Relaxed structures: Pbam Y4C5(100) on Cmcm ZrGe2(010)

1 cell of Y4C5(100) on 3 of ZrGe2(010), with [001] along [001]; the film is strained by +2.8% and −4.3% in the plane and +0.6% along its normal. The learned potential PET-MAD placed the film on the substrate, for up to three pairs of terminations. DFT then relaxed up to 6 Å on each side of the interface, with the rest of the substrate held and the rest of the film rigid, and the same atoms of each slab alone.

The interface (20 C, 24 Ge, 16 Y and 12 Zr atoms), relaxed in r2SCAN+rVV10:
72
Lattice="3.7623 0 0 0 11.4299 0 0 0 40.96" pbc="T T F"
Ge 0.941 1.902 6.587
Ge 0.941 5.712 6.587
Ge 0.941 9.522 6.587
Zr 2.82 3.808 6.683
Zr 2.82 7.618 6.683
Zr 2.82 11.428 6.683
Ge 2.82 1.903 8.709
Ge 2.82 5.713 8.709
Ge 2.82 9.523 8.709
Zr 0.94 3.807 9.512
Zr 0.94 7.617 9.512
Zr 0.94 11.427 9.512
Ge 2.822 0 11.674
Ge 0.941 1.905 11.664
Ge 2.822 3.81 11.674
Ge 0.941 5.715 11.664
Ge 2.822 7.62 11.674
Ge 0.941 9.525 11.664
Zr 2.822 1.905 13.852
Zr 2.822 5.715 13.852
Zr 2.822 9.525 13.852
Ge 0.941 0 14.577
Ge 0.941 3.81 14.577
Ge 0.941 7.62 14.577
Ge 2.821 0.021 16.413
Ge 2.821 3.771 16.371
Ge 2.821 7.587 16.361
Zr 0.94 9.526 16.858
Zr 0.94 1.887 17.079
Zr 0.94 5.681 17.051
Ge 0.941 7.851 19.049
Ge 2.821 9.633 19.103
Ge 2.819 5.58 19.172
Ge 2.821 1.839 19.391
Ge 0.94 11.384 19.437
Ge 0.938 3.702 19.469
Y 0.936 6.181 21.303
Y 2.816 3.3 22.062
C 0.934 8.429 22.081
C 0.934 9.523 22.706
C 2.816 5.691 22.957
C 0.935 2.982 23.7
Y 2.815 7.965 23.667
C 0.933 1.689 23.756
Y 0.935 5.188 24.508
Y 0.931 10.917 24.683
C 0.933 8.643 25.416
Y 2.814 2.234 25.519
C 0.934 7.371 25.711
C 2.812 11.365 26.289
C 0.934 3.881 26.724
Y 2.814 9.091 27.001
C 0.934 2.642 27.172
Y 0.93 0.417 27.871
Y 0.934 6.132 27.964
C 0.934 8.344 28.667
Y 2.814 3.361 28.856
C 0.934 9.626 28.98
C 2.814 5.642 29.555
C 0.94 1.702 30.182
Y 2.814 7.951 30.263
C 0.933 2.984 30.467
Y 0.931 5.221 31.21
Y 0.934 10.935 31.233
C 0.933 7.448 32.029
C 0.936 8.768 31.961
Y 2.817 2.292 32.198
C 2.815 11.367 32.978
C 0.939 3.709 33.195
Y 2.817 8.979 33.446
C 0.938 2.642 33.881
Y 0.933 0.332 34.453

The strained slab of Pbam Y4C5(100) alone (20 C and 16 Y atoms), relaxed in r2SCAN+rVV10:
36
Lattice="3.7623 0 0 0 11.4299 0 0 0 26.88" pbc="T T F"
Y 0.929 6.063 6.892
C 0.929 8.337 7.449
Y 2.811 3.277 7.883
C 0.929 9.395 8.155
C 2.811 5.612 8.352
Y 2.81 7.976 9.143
C 0.928 1.659 9.345
C 0.929 2.973 9.347
Y 0.929 5.175 10.1
Y 0.928 10.858 10.165
C 0.928 8.605 10.892
Y 2.809 2.173 11.069
C 0.932 7.338 11.233
C 2.808 11.293 11.822
C 0.929 3.818 12.243
Y 2.81 9.008 12.501
C 0.929 2.583 12.702
Y 0.926 0.358 13.401
Y 0.93 6.073 13.494
C 0.93 8.285 14.197
Y 2.81 3.302 14.386
C 0.929 9.567 14.51
C 2.809 5.583 15.085
C 0.936 1.643 15.712
Y 2.81 7.892 15.793
C 0.929 2.925 15.997
Y 0.927 5.162 16.74
Y 0.93 10.876 16.763
C 0.932 8.709 17.491
C 0.929 7.389 17.559
Y 2.813 2.233 17.728
C 2.811 11.308 18.508
C 0.934 3.65 18.725
Y 2.813 8.92 18.976
C 0.934 2.583 19.411
Y 0.928 0.273 19.983

The interface (20 C, 24 Ge, 16 Y and 12 Zr atoms), relaxed in r2SCAN+rVV10:
72
Lattice="3.7623 0 0 0 11.4299 0 0 0 43.2" pbc="T T F"
Ge 2.824 0.004 7.59
Ge 0.939 1.903 7.565
Ge 2.824 3.814 7.59
Ge 0.939 5.713 7.565
Ge 2.824 7.624 7.59
Ge 0.939 9.523 7.565
Zr 2.82 1.9 9.877
Zr 2.82 5.71 9.877
Zr 2.82 9.52 9.877
Ge 0.939 3.805 10.366
Ge 0.939 7.615 10.366
Ge 0.939 11.425 10.366
Ge 2.822 0 12.219
Ge 2.822 3.81 12.219
Ge 2.822 7.62 12.219
Zr 0.941 1.905 12.944
Zr 0.941 5.715 12.944
Zr 0.941 9.525 12.944
Ge 0.941 0 15.122
Ge 2.822 1.905 15.133
Ge 0.941 3.81 15.122
Ge 2.822 5.715 15.133
Ge 0.941 7.62 15.122
Ge 2.822 9.525 15.133
Zr 2.823 0.031 17.347
Zr 2.823 3.771 17.306
Zr 2.823 7.62 17.26
Ge 0.943 9.558 18.029
Ge 0.942 5.679 18.132
Ge 0.942 1.897 18.261
Ge 2.825 9.501 19.779
Ge 2.824 2.05 20.061
Zr 0.945 7.422 20.089
Zr 0.943 4.15 20.332
Zr 0.943 11.389 20.757
Ge 2.827 5.891 21.472
Y 2.829 8.815 22.611
C 2.833 11.351 22.582
C 2.83 0.783 23.558
Y 0.948 6.007 23.687
C 0.948 8.491 24.247
Y 0.95 10.872 24.571
C 2.831 4.475 25.199
C 2.83 5.783 25.257
Y 2.831 2.131 25.788
Y 2.83 8.067 25.861
C 2.832 11.113 26.374
Y 0.95 4.878 26.872
C 2.833 10.128 27.251
C 0.95 2.512 27.492
C 2.832 6.545 28.057
Y 0.951 0.227 28.17
C 2.833 5.291 28.463
Y 2.829 3.066 29.162
Y 2.834 8.781 29.255
C 2.834 10.994 29.959
Y 0.951 6.01 30.148
C 2.833 0.845 30.271
C 0.951 8.291 30.846
C 2.84 4.351 31.473
Y 0.951 10.601 31.554
C 2.833 5.633 31.759
Y 2.833 2.155 32.525
Y 2.831 7.87 32.501
C 2.833 10.097 33.32
C 2.835 11.417 33.252
Y 0.954 4.942 33.489
C 0.952 2.587 34.269
C 2.838 6.358 34.486
Y 0.954 0.198 34.737
C 2.837 5.291 35.172
Y 2.832 2.981 35.744

The interface (20 C, 24 Ge, 16 Y and 12 Zr atoms), relaxed in r2SCAN+rVV10:
72
Lattice="3.7623 0 0 0 11.4299 0 0 0 43.2" pbc="T T F"
Ge 2.821 1.904 7.329
Ge 2.821 5.714 7.329
Ge 2.821 9.524 7.329
Zr 0.938 -0.001 8.007
Zr 0.938 3.809 8.007
Zr 0.938 7.619 8.007
Ge 2.824 0 10.17
Ge 0.943 1.905 10.155
Ge 2.824 3.81 10.17
Ge 0.943 5.715 10.155
Ge 2.824 7.62 10.17
Ge 0.943 9.525 10.155
Zr 2.822 1.905 12.363
Zr 2.822 5.715 12.363
Zr 2.822 9.525 12.363
Ge 0.941 0 13.088
Ge 0.941 3.81 13.088
Ge 0.941 7.62 13.088
Ge 2.822 0 14.836
Ge 2.822 3.81 14.836
Ge 2.822 7.62 14.836
Zr 0.941 1.905 15.561
Zr 0.941 5.715 15.561
Zr 0.941 9.525 15.561
Ge 2.822 1.905 17.734
Ge 0.941 3.84 17.732
Ge 2.822 5.758 17.763
Ge 0.941 7.622 17.772
Ge 2.822 9.498 17.799
Ge 0.941 11.41 17.751
Zr 2.822 3.866 19.909
Zr 2.822 11.322 19.93
Zr 2.822 7.67 19.992
Ge 0.941 1.903 20.252
Ge 0.941 5.777 20.584
Ge 0.941 9.555 21.224
Y 0.942 0.727 22.833
C 0.943 3.059 23.428
Y 2.823 9.313 23.564
C 0.943 4.135 24.092
C 2.824 0.345 24.396
Y 2.824 2.641 25.089
C 0.943 7.789 25.237
C 0.942 9.086 25.216
Y 0.942 11.282 25.995
Y 0.943 5.556 26.101
C 0.943 3.298 26.835
Y 2.824 8.302 26.988
C 0.943 2.037 27.186
C 2.823 6.012 27.734
C 0.943 9.959 28.189
Y 2.825 3.729 28.445
C 0.944 8.717 28.63
Y 0.941 6.493 29.329
Y 0.945 0.778 29.421
C 0.945 2.99 30.125
Y 2.825 9.436 30.314
C 0.944 4.271 30.438
C 2.824 0.288 31.013
C 0.951 7.778 31.64
Y 2.825 2.597 31.721
C 0.944 9.06 31.925
Y 0.945 5.581 32.691
Y 0.942 11.297 32.667
C 0.947 3.413 33.418
C 0.944 2.094 33.486
Y 2.828 8.368 33.656
C 2.826 6.013 34.436
C 0.949 9.785 34.653
Y 2.828 3.625 34.904
C 0.949 8.718 35.339
Y 0.943 6.408 35.911
